Relaxed structures: Pt3Sn(111) on TiN(110) (rock salt structure)

The metal film is strained to fit the substrate, and the learned potential PET-MAD placed it. DFT then relaxed the substrate's upper half and the film's two nearest planes, with the rest of the film rigid.

The interface (60 N, 60 Pt, 20 Sn and 60 Ti atoms), relaxed in r2SCAN+rVV10:
200
Lattice="2.9876 4.2251 0 -20.9134 12.6754 0 0 0 28.4061" pbc="T T F"
N -4.482 4.226 5.5
N -1.494 4.226 5.5
N 1.493 4.226 5.5
N -13.445 8.451 5.5
N -10.457 8.451 5.5
N -7.469 8.451 5.5
N -4.482 8.451 5.5
N -19.42 12.676 5.5
N -16.432 12.676 5.5
N -13.445 12.676 5.5
Ti -1.494 2.112 5.639
Ti 1.494 2.112 5.639
Ti -7.469 6.337 5.639
Ti -4.482 6.337 5.639
Ti -1.494 6.337 5.639
Ti -16.432 10.562 5.639
Ti -13.444 10.562 5.639
Ti -10.457 10.562 5.639
Ti -7.469 10.562 5.639
Ti -16.432 14.787 5.639
N -2.988 2.112 6.949
N 0 2.112 6.949
Ti -5.976 4.225 6.859
Ti -2.988 4.225 6.859
Ti -0.001 4.225 6.859
Ti 2.987 4.225 6.859
N -8.963 6.338 6.949
N -5.975 6.338 6.949
N -2.988 6.338 6.949
Ti -11.951 8.45 6.859
Ti -8.964 8.45 6.859
Ti -5.976 8.45 6.859
N -14.938 10.563 6.949
N -11.951 10.563 6.949
N -8.963 10.563 6.949
Ti -17.927 12.675 6.859
Ti -14.939 12.675 6.859
Ti -11.951 12.675 6.859
N -17.926 14.788 6.949
N -14.938 14.788 6.949
Ti -1.494 2.113 8.447
Ti 1.494 2.113 8.447
N -4.481 4.225 8.447
N -1.494 4.225 8.447
N 1.494 4.225 8.447
Ti -10.457 6.338 8.447
Ti -7.469 6.338 8.447
Ti -4.481 6.338 8.447
Ti -1.494 6.338 8.447
N -13.444 8.45 8.447
N -10.457 8.45 8.447
N -7.469 8.45 8.447
N -4.481 8.45 8.447
Ti -16.432 10.563 8.447
Ti -13.444 10.563 8.447
Ti -10.457 10.563 8.447
N -19.42 12.675 8.447
N -16.432 12.675 8.447
N -13.444 12.675 8.447
Ti -16.432 14.788 8.447
N -2.978 2.126 9.946
N 0.012 2.128 9.931
N -8.979 6.33 9.936
N -5.982 6.335 9.931
N -2.98 6.341 9.943
N -14.943 10.555 9.935
N -11.963 10.552 9.941
N -8.98 10.554 9.94
N -17.918 14.791 9.926
N -14.937 14.785 9.925
Ti 0.001 0.015 9.973
Ti -5.969 4.216 9.973
Ti -2.975 4.241 9.986
Ti 0.006 4.238 9.971
Ti -11.963 8.447 9.987
Ti -8.977 8.432 9.971
Ti -5.988 8.449 9.968
Ti -17.921 12.675 9.963
Ti -14.94 12.674 9.973
Ti -11.958 12.656 9.977
Ti -1.441 2.158 11.466
N -4.477 4.232 11.49
N 1.522 4.249 11.46
N -1.472 4.254 11.501
Ti -7.499 6.325 11.483
Ti -4.495 6.339 11.495
Ti -1.485 6.348 11.504
N -13.468 8.427 11.494
N -10.492 8.428 11.49
N -7.499 8.431 11.464
N -4.502 8.445 11.471
Ti -13.477 10.537 11.508
Ti -10.498 10.54 11.516
Ti -7.511 10.538 11.489
Ti -16.436 10.551 11.489
N -19.398 12.69 11.457
N -16.435 12.674 11.466
N -13.466 12.66 11.477
Ti -19.378 14.804 11.488
Ti -16.436 14.793 11.479
N 0.042 2.127 12.765
N -9 6.303 12.829
N -6.014 6.296 12.757
N -2.979 6.34 12.785
N -14.966 10.54 12.793
N -8.989 10.531 12.803
N -11.985 10.556 12.809
N -17.9 14.822 12.786
N -14.943 14.799 12.77
N -2.931 2.129 12.865
Ti -6.012 4.28 12.905
Ti -3.017 4.263 12.922
Ti 0.1 4.307 12.885
Ti -9.012 8.434 12.925
Ti -6.02 8.431 12.925
Ti -11.992 12.649 12.941
Ti -20.871 12.71 12.936
Ti -17.921 12.665 12.936
Ti -11.983 8.373 12.987
Ti -14.959 12.663 12.952
Pt 0.099 2.413 14.906
Pt -2.381 6.864 14.87
Pt -12.321 10.152 14.948
Pt -15.075 14.749 14.927
Pt -2.653 2.46 15.008
Pt -9.031 6.085 14.97
Pt -4.784 7.852 15.124
Pt 1.741 4.409 15.222
Pt -7.578 8.247 15.152
Pt -10.371 8.366 15.186
Pt -13.605 12.545 15.241
Pt -16.492 12.568 15.22
Pt -19.366 12.859 15.198
Pt -4.061 4.888 15.311
Pt -10.871 12.262 15.309
Sn -17.79 14.877 15.477
Sn -6.461 5.851 15.616
Sn -15.076 10.412 15.571
Sn -8.928 10.517 15.575
Sn -1.223 4.594 15.713
Sn 0.372 2.341 17.538
Sn -5.042 3.233 17.451
Sn -12.561 9.382 17.495
Sn -15.098 14.354 17.511
Pt -8.729 6.252 17.654
Pt -2.444 2.758 17.793
Pt -4.701 7.872 17.978
Pt -10.013 8.873 17.996
Pt 1.905 4.483 18.118
Pt -3.453 5.32 18.145
Sn -7.315 8.405 18.13
Pt -15.498 9.66 18.122
Pt -11.072 11.514 18.098
Pt -13.857 11.681 18.077
Pt -16.534 12.238 18.118
Pt -19.296 12.533 18.061
Pt -0.81 4.789 18.237
Pt -6.136 5.703 18.211
Pt -8.429 10.943 18.173
Pt -17.852 14.681 18.151
Pt 0.373 0.81 20.509
Pt 1.867 2.923 20.509
Pt -0.822 3.345 20.509
Pt -3.511 3.768 20.509
Pt -6.199 4.19 20.509
Sn 0.672 5.458 20.509
Pt -2.017 5.88 20.509
Sn -4.706 6.303 20.509
Pt -7.394 6.725 20.509
Sn -10.083 7.148 20.509
Pt -5.901 8.838 20.509
Pt -8.589 9.261 20.509
Pt -11.278 9.683 20.509
Pt -13.967 10.105 20.509
Pt -16.656 10.528 20.509
Pt -9.785 11.796 20.509
Sn -12.473 12.218 20.509
Pt -15.162 12.641 20.509
Sn -17.851 13.063 20.509
Pt -16.357 15.176 20.509
Pt -0.921 1.796 22.824
Pt -3.61 2.219 22.824
Pt 0.573 3.909 22.824
Sn -2.116 4.331 22.824
Pt -4.805 4.754 22.824
Sn -7.494 5.176 22.824
Pt -3.311 6.866 22.824
Pt -6 7.289 22.824
Pt -8.689 7.711 22.824
Pt -11.378 8.134 22.824
Pt -14.067 8.556 22.824
Pt -7.195 9.824 22.824
Sn -9.884 10.246 22.824
Pt -12.573 10.669 22.824
Sn -15.262 11.091 22.824
Pt -17.951 11.514 22.824
Pt -13.768 13.204 22.824
Pt -16.457 13.626 22.824
Pt -19.146 14.049 22.824
Sn -17.652 16.162 22.824

The strained film alone (60 Pt and 20 Sn atoms), relaxed in r2SCAN+rVV10:
80
Lattice="2.9876 4.2251 0 -20.9134 12.6754 0 0 0 28.4061" pbc="T T F"
Pt -7.744 7.928 15.044
Sn -15.321 10.06 15.028
Pt -15.156 14.532 15.015
Pt 0.276 2.425 15.062
Pt -2.199 7.277 15.071
Pt -12.569 9.741 15.063
Sn -9.133 10.255 15.153
Pt -2.41 2.671 15.322
Sn -6.469 5.439 15.251
Sn -17.841 14.773 15.274
Pt 1.816 4.527 15.442
Sn -0.997 4.845 15.374
Pt -4.961 7.535 15.385
Pt -16.642 12.382 15.428
Pt -19.405 12.722 15.358
Pt -3.676 5.141 15.455
Pt -9.153 5.767 15.477
Pt -11.173 11.88 15.521
Pt -13.879 12.192 15.54
Pt -10.506 8.062 15.64
Sn -7.269 8.25 17.594
Sn -12.592 9.185 17.572
Sn -15.083 14.2 17.598
Sn 0.416 2.331 17.678
Sn -4.927 3.209 17.658
Pt -8.452 10.713 17.846
Pt -15.469 9.488 17.895
Pt -6.097 5.664 18.014
Pt -2.301 2.741 18.146
Pt 1.998 4.417 18.142
Pt -0.733 4.8 18.075
Pt -16.476 12.066 18.144
Pt -19.229 12.368 18.135
Pt -17.851 14.565 18.056
Pt -3.371 5.302 18.157
Pt -8.739 6.153 18.158
Pt -4.658 7.82 18.176
Pt -10.018 8.67 18.228
Pt -11.043 11.311 18.163
Pt -13.824 11.491 18.179
Pt 0.373 0.81 20.509
Pt 1.867 2.923 20.509
Pt -0.822 3.345 20.509
Pt -3.511 3.768 20.509
Pt -6.199 4.19 20.509
Sn 0.672 5.458 20.509
Pt -2.017 5.88 20.509
Sn -4.706 6.303 20.509
Pt -7.394 6.725 20.509
Sn -10.083 7.148 20.509
Pt -5.901 8.838 20.509
Pt -8.589 9.261 20.509
Pt -11.278 9.683 20.509
Pt -13.967 10.105 20.509
Pt -16.656 10.528 20.509
Pt -9.785 11.796 20.509
Sn -12.473 12.218 20.509
Pt -15.162 12.641 20.509
Sn -17.851 13.063 20.509
Pt -16.357 15.176 20.509
Pt -0.921 1.796 22.824
Pt -3.61 2.219 22.824
Pt 0.573 3.909 22.824
Sn -2.116 4.331 22.824
Pt -4.805 4.754 22.824
Sn -7.494 5.176 22.824
Pt -3.311 6.866 22.824
Pt -6 7.289 22.824
Pt -8.689 7.711 22.824
Pt -11.378 8.134 22.824
Pt -14.067 8.556 22.824
Pt -7.195 9.824 22.824
Sn -9.884 10.246 22.824
Pt -12.573 10.669 22.824
Sn -15.262 11.091 22.824
Pt -17.951 11.514 22.824
Pt -13.768 13.204 22.824
Pt -16.457 13.626 22.824
Pt -19.146 14.049 22.824
Sn -17.652 16.162 22.824

The substrate's slab alone (60 N and 60 Ti atoms), relaxed in r2SCAN+rVV10:
120
Lattice="2.9876 4.2251 0 -20.9134 12.6754 0 0 0 28.4061" pbc="T T F"
N -4.482 4.226 5.5
N -1.494 4.226 5.5
N 1.493 4.226 5.5
N -13.445 8.451 5.5
N -10.457 8.451 5.5
N -7.469 8.451 5.5
N -4.482 8.451 5.5
N -19.42 12.676 5.5
N -16.432 12.676 5.5
N -13.445 12.676 5.5
Ti -1.494 2.112 5.639
Ti 1.494 2.112 5.639
Ti -7.469 6.337 5.639
Ti -4.482 6.337 5.639
Ti -1.494 6.337 5.639
Ti -16.432 10.562 5.639
Ti -13.444 10.562 5.639
Ti -10.457 10.562 5.639
Ti -7.469 10.562 5.639
Ti -16.432 14.787 5.639
N -2.988 2.112 6.949
N 0 2.112 6.949
Ti -5.976 4.225 6.859
Ti -2.988 4.225 6.859
Ti -0.001 4.225 6.859
Ti 2.987 4.225 6.859
N -8.963 6.338 6.949
N -5.975 6.338 6.949
N -2.988 6.338 6.949
Ti -11.951 8.45 6.859
Ti -8.964 8.45 6.859
Ti -5.976 8.45 6.859
N -14.938 10.563 6.949
N -11.951 10.563 6.949
N -8.963 10.563 6.949
Ti -17.927 12.675 6.859
Ti -14.939 12.675 6.859
Ti -11.951 12.675 6.859
N -17.926 14.788 6.949
N -14.938 14.788 6.949
Ti -1.494 2.113 8.447
Ti 1.494 2.113 8.447
N -4.481 4.225 8.447
N -1.494 4.225 8.447
N 1.494 4.225 8.447
Ti -10.457 6.338 8.447
Ti -7.469 6.338 8.447
Ti -4.481 6.338 8.447
Ti -1.494 6.338 8.447
N -13.444 8.45 8.447
N -10.457 8.45 8.447
N -7.469 8.45 8.447
N -4.481 8.45 8.447
Ti -16.432 10.563 8.447
Ti -13.444 10.563 8.447
Ti -10.457 10.563 8.447
N -19.42 12.675 8.447
N -16.432 12.675 8.447
N -13.444 12.675 8.447
Ti -16.432 14.788 8.447
N -2.988 2.112 9.947
N 0 2.112 9.947
N -8.963 6.337 9.947
N -5.975 6.338 9.947
N -2.988 6.338 9.947
N -14.938 10.563 9.947
N -11.95 10.563 9.947
N -8.963 10.563 9.947
N -17.926 14.788 9.947
N -14.938 14.788 9.947
Ti 0 0 9.973
Ti -5.975 4.225 9.973
Ti -2.987 4.225 9.973
Ti 0 4.225 9.973
Ti -11.95 8.45 9.973
Ti -8.963 8.45 9.973
Ti -5.975 8.45 9.973
Ti -17.926 12.675 9.973
Ti -14.938 12.675 9.973
Ti -11.95 12.675 9.973
Ti -1.494 2.112 11.545
Ti 1.493 2.112 11.545
N -4.482 4.225 11.459
N -1.494 4.225 11.459
N 1.493 4.225 11.459
Ti -7.469 6.337 11.545
Ti -4.482 6.337 11.545
Ti -1.494 6.337 11.545
N -13.445 8.45 11.459
N -10.457 8.45 11.459
N -7.469 8.45 11.459
N -4.482 8.45 11.459
Ti -16.432 10.562 11.545
Ti -13.445 10.562 11.545
Ti -10.457 10.562 11.545
Ti -7.469 10.562 11.545
N -19.42 12.675 11.459
N -16.432 12.675 11.459
N -13.445 12.675 11.459
Ti -16.432 14.787 11.545
Ti -5.976 4.224 12.77
Ti -2.988 4.224 12.77
Ti 0 4.224 12.77
Ti 2.987 4.224 12.77
Ti -11.951 8.45 12.77
Ti -8.963 8.45 12.77
Ti -5.976 8.45 12.77
Ti -17.926 12.675 12.77
Ti -14.938 12.675 12.77
Ti -11.951 12.675 12.77
N -2.988 2.112 12.902
N 0 2.112 12.902
N -8.963 6.337 12.902
N -5.975 6.337 12.902
N -2.988 6.337 12.902
N -14.938 10.563 12.902
N -11.951 10.563 12.902
N -8.963 10.562 12.902
N -17.926 14.788 12.902
N -14.938 14.788 12.902

The strained film alone (60 Pt and 20 Sn atoms), relaxed in r2SCAN+rVV10:
80
Lattice="2.9876 4.2251 0 -20.9134 12.6754 0 0 0 28.4061" pbc="T T F"
Sn -1.078 3.536 14.288
Sn -6.456 4.381 14.288
Sn -8.846 9.451 14.288
Sn -14.224 10.296 14.288
Sn -16.614 15.366 14.288
Pt 1.622 3.124 14.838
Pt -3.756 3.969 14.838
Pt -6.146 9.04 14.838
Pt -11.523 9.885 14.838
Pt -16.901 10.73 14.838
Pt 0.12 1.019 14.852
Pt 0.425 5.638 14.863
Pt -2.27 6.089 14.852
Pt -4.953 6.483 14.863
Pt -7.648 6.934 14.852
Pt -10.33 7.328 14.863
Pt -10.038 12.004 14.852
Pt -12.72 12.398 14.863
Pt -15.415 12.849 14.852
Pt -18.098 13.243 14.863
Sn -3.831 2.395 17.129
Sn -6.221 7.465 17.129
Sn -11.598 8.31 17.129
Sn -13.988 13.38 17.129
Sn -19.366 14.225 17.129
Pt 0.345 4.077 17.24
Pt -5.033 4.922 17.24
Pt -7.423 9.993 17.24
Pt -12.801 10.838 17.24
Pt -18.179 11.683 17.24
Pt -1.147 1.974 17.275
Pt -2.333 4.503 17.273
Pt -7.71 5.348 17.273
Pt -3.537 7.044 17.275
Pt -8.915 7.889 17.275
Pt -14.293 8.734 17.275
Pt -10.1 10.418 17.273
Pt -15.478 11.263 17.273
Pt -16.683 13.804 17.275
Pt -17.868 16.333 17.273
Pt 0.288 2.534 19.663
Pt -2.401 2.957 19.663
Pt -5.09 3.379 19.663
Sn 1.782 4.647 19.663
Pt -0.907 5.069 19.663
Sn -3.596 5.492 19.663
Pt -6.285 5.914 19.663
Sn -8.974 6.337 19.663
Pt -4.791 8.027 19.663
Pt -7.48 8.449 19.663
Pt -10.169 8.872 19.663
Pt -12.858 9.294 19.663
Pt -15.547 9.717 19.663
Pt -8.675 10.984 19.663
Sn -11.364 11.407 19.663
Pt -14.053 11.829 19.663
Sn -16.742 12.252 19.663
Pt -19.431 12.674 19.663
Pt -15.248 14.364 19.663
Pt -17.937 14.787 19.663
Pt 0.188 0.985 21.978
Pt 1.682 3.097 21.978
Sn -1.007 3.52 21.978
Pt -3.696 3.942 21.978
Sn -6.385 4.365 21.978
Pt 0.487 5.632 21.978
Pt -2.202 6.055 21.978
Pt -4.891 6.477 21.978
Pt -7.58 6.9 21.978
Pt -10.269 7.322 21.978
Pt -6.086 9.012 21.978
Sn -8.775 9.435 21.978
Pt -11.464 9.858 21.978
Sn -14.152 10.28 21.978
Pt -16.841 10.703 21.978
Pt -9.97 11.97 21.978
Pt -12.659 12.393 21.978
Pt -15.348 12.815 21.978
Pt -18.036 13.238 21.978
Sn -16.543 15.35 21.978
